Relaxed structures: P-6m2 TaN(10-10) on Fd-3m ZnAl2O4(100)

4 cells of TaN(10-10) on 1 of ZnAl2O4(100), with [1-210] along [011]; the film is strained by −1.1% and −2.8% in the plane and +1.0% along its normal. The learned potential PET-MAD placed the film on the substrate, for up to three pairs of terminations. DFT then relaxed up to 6 Å on each side of the interface, with the rest of the substrate held and the rest of the film rigid, and the same atoms of each slab alone.

The interface (18 Al, 20 N, 36 O, 20 Ta and 9 Zn atoms), relaxed in r2SCAN+rVV10:
103
Lattice="5.7 0 0 0 5.7 0 0 0 44.8" pbc="T T F"
O 1.256 3.025 6.759
O 4.094 4.468 7.268
Al 5.627 3.745 7.434
Zn 2.728 3.066 7.9
O 5.605 1.133 8.937
Al 4.187 5.598 8.996
O 2.794 1.261 9.08
O 0.087 4.39 9.093
Al 1.339 0.063 9.307
O 2.712 4.457 9.324
Zn 5.699 2.673 10.144
O 4.083 0.008 11
O 1.557 0.072 11.111
Al 2.865 1.448 11.126
Al 2.824 4.29 11.162
O 1.567 2.847 11.27
O 4.112 2.855 11.252
Zn 5.629 0.003 12.171
O 2.85 1.587 13.052
O 2.85 4.113 13.052
Al 1.425 2.85 13.167
Al 4.275 2.85 13.167
O 0 1.587 13.281
O 0 4.113 13.281
Zn 2.85 0 14.174
O 1.263 2.85 15.067
O 4.437 2.85 15.067
Al 0 1.425 15.182
Al 0 4.275 15.182
O 1.263 0 15.296
O 4.437 0 15.296
Zn 2.85 2.85 16.189
O 0 1.263 17.083
O 0 4.437 17.083
Al 1.425 0 17.197
Al 4.275 0 17.197
O 2.85 1.263 17.312
O 2.85 4.437 17.312
Zn 0 2.85 18.205
O 1.587 0 19.098
O 4.113 0 19.098
Al 2.85 1.425 19.212
Al 2.85 4.275 19.212
O 1.587 2.85 19.327
O 4.113 2.85 19.327
Zn 5.699 0 20.195
O 2.841 1.573 21.133
O 2.841 4.126 21.134
Al 1.437 2.85 21.236
Al 4.264 2.85 21.223
O 0.026 1.591 21.293
O 0.026 4.108 21.293
Zn 2.849 0 22.332
Al 5.636 1.404 23.142
O 4.438 2.849 23.109
Al 5.635 4.296 23.142
O 4.531 0 23.207
O 1.194 2.85 23.176
O 1.211 5.699 23.605
Zn 2.83 2.849 24.366
Al 2.101 5.699 25.245
O 3.057 1.377 25.41
O 3.056 4.32 25.41
N 1.487 5.699 27
N 1.51 2.849 27.124
N 4.472 2.849 27.18
N 4.485 5.699 27.162
Ta 3.011 1.443 27.638
Ta 3.011 4.254 27.638
Ta 0.13 1.437 27.798
Ta 0.13 4.261 27.798
N 0.148 2.849 29.532
N 2.994 2.849 29.475
N 0.153 5.699 29.514
N 2.987 5.699 29.455
Ta 1.583 1.423 30.346
Ta 4.41 1.422 30.349
Ta 1.583 4.274 30.346
Ta 4.41 4.275 30.349
N 1.572 2.848 32.061
N 4.422 2.848 32.061
N 1.572 5.698 32.061
N 4.422 5.698 32.061
Ta 0.144 1.424 32.922
Ta 2.994 1.424 32.922
Ta 0.144 4.274 32.922
Ta 2.994 4.274 32.922
N 0.14 2.847 34.614
N 2.99 2.847 34.614
N 0.14 5.697 34.614
N 2.99 5.697 34.614
Ta 1.566 1.423 35.474
Ta 4.416 1.423 35.474
Ta 1.566 4.273 35.474
Ta 4.416 4.273 35.474
N 1.566 2.847 37.161
N 4.416 2.847 37.161
N 1.566 5.697 37.161
N 4.416 5.697 37.161
Ta 0.142 1.424 38.039
Ta 2.992 1.424 38.039
Ta 0.142 4.274 38.039
Ta 2.992 4.274 38.039

The strained slab of P-6m2 TaN(10-10) alone (20 N and 20 Ta atoms), relaxed in r2SCAN+rVV10:
40
Lattice="5.7 0 0 0 5.7 0 0 0 24" pbc="T T F"
N 1.515 2.847 6.531
N 4.365 2.847 6.531
N 1.515 5.697 6.531
N 4.365 5.697 6.531
Ta 0.091 1.423 7.155
Ta 2.941 1.423 7.155
Ta 0.09 4.273 7.155
Ta 2.94 4.273 7.155
N 0.091 2.847 8.918
N 2.941 2.847 8.918
N 0.091 5.697 8.918
N 2.941 5.697 8.918
Ta 1.516 1.422 9.772
Ta 4.366 1.422 9.772
Ta 1.516 4.272 9.772
Ta 4.366 4.272 9.772
N 1.516 2.847 11.485
N 4.366 2.847 11.485
N 1.516 5.697 11.485
N 4.366 5.697 11.485
Ta 0.088 1.422 12.346
Ta 2.938 1.422 12.346
Ta 0.088 4.272 12.346
Ta 2.938 4.272 12.346
N 0.085 2.845 14.038
N 2.935 2.845 14.038
N 0.085 5.695 14.038
N 2.935 5.695 14.038
Ta 1.51 1.421 14.898
Ta 4.361 1.421 14.898
Ta 1.51 4.271 14.898
Ta 4.361 4.271 14.898
N 1.511 2.845 16.585
N 4.361 2.845 16.585
N 1.511 5.695 16.585
N 4.361 5.695 16.585
Ta 0.086 1.422 17.463
Ta 2.936 1.422 17.463
Ta 0.086 4.272 17.463
Ta 2.936 4.272 17.463

The interface (18 Al, 20 N, 36 O, 20 Ta and 9 Zn atoms), relaxed in r2SCAN+rVV10:
103
Lattice="5.7 0 0 0 5.7 0 0 0 44.8" pbc="T T F"
O 1.222 3.282 6.711
O 4.199 5.044 7.203
Al 5.586 4.091 7.292
Zn 2.373 2.898 8.099
Al 4.188 5.674 8.925
O 5.65 1.139 9.005
O 2.756 1.27 9.132
O 0.074 4.367 9.066
O 2.735 4.435 9.292
Al 1.321 0.015 9.352
Zn 5.686 2.701 10.134
O 4.08 0.008 10.995
O 1.575 0.033 11.139
Al 2.866 1.433 11.157
Al 2.852 4.278 11.158
O 1.579 2.838 11.265
O 4.114 2.848 11.257
Zn 5.621 0 12.172
O 2.85 1.587 13.056
O 2.85 4.113 13.056
Al 1.425 2.85 13.171
Al 4.275 2.85 13.171
O 0 1.587 13.285
O 0 4.113 13.285
Zn 2.85 0 14.178
O 1.263 2.85 15.071
O 4.437 2.85 15.071
Al 0 1.425 15.186
Al 0 4.275 15.186
O 1.263 0 15.3
O 4.437 0 15.3
Zn 2.85 2.85 16.194
O 0 1.263 17.087
O 0 4.437 17.087
Al 1.425 0 17.201
Al 4.275 0 17.201
O 2.85 1.263 17.316
O 2.85 4.437 17.316
Zn 0 2.85 18.209
O 1.587 0 19.102
O 4.113 0 19.102
Al 2.85 1.425 19.216
Al 2.85 4.275 19.216
O 1.587 2.85 19.331
O 4.113 2.85 19.331
Zn 5.698 5.625 20.218
O 2.856 1.577 21.126
O 2.851 4.115 21.133
O 5.699 1.578 21.249
Al 1.429 2.856 21.233
Al 4.277 2.862 21.224
O 0.008 4.082 21.388
Zn 2.917 5.683 22.287
Al 5.687 1.316 23.039
O 1.266 2.745 23.124
O 4.438 2.764 23.181
O 4.535 5.672 23.297
O 1.29 0.038 23.44
Al 5.662 4.21 23.437
Zn 2.852 2.363 24.193
O 0.361 4.207 25.204
Al 1.516 5.51 25.281
O 2.707 1.064 25.473
N 1.467 2.631 27.247
N 4.323 2.628 27.196
N 1.464 5.461 27.178
N 4.329 5.462 27.211
Ta 2.907 1.211 27.682
Ta 0.035 4.028 27.7
Ta 0.027 1.207 27.879
Ta 2.913 4.035 27.884
N 0.044 2.615 29.584
N 2.901 2.631 29.587
N 0.052 5.482 29.575
N 2.894 5.466 29.573
Ta 1.477 1.198 30.424
Ta 4.322 1.198 30.427
Ta 1.47 4.049 30.426
Ta 4.325 4.05 30.428
N 1.475 2.624 32.141
N 4.325 2.624 32.141
N 1.475 5.474 32.141
N 4.325 5.474 32.141
Ta 0.047 1.199 33.001
Ta 2.897 1.199 33.001
Ta 0.047 4.049 33.001
Ta 2.897 4.049 33.001
N 0.043 2.622 34.693
N 2.893 2.622 34.693
N 0.043 5.472 34.693
N 2.893 5.472 34.693
Ta 1.469 1.198 35.554
Ta 4.319 1.198 35.554
Ta 1.469 4.048 35.554
Ta 4.319 4.048 35.554
N 1.469 2.623 37.241
N 4.319 2.623 37.241
N 1.469 5.473 37.241
N 4.319 5.473 37.241
Ta 0.044 1.199 38.119
Ta 2.894 1.199 38.119
Ta 0.044 4.049 38.119
Ta 2.894 4.049 38.119
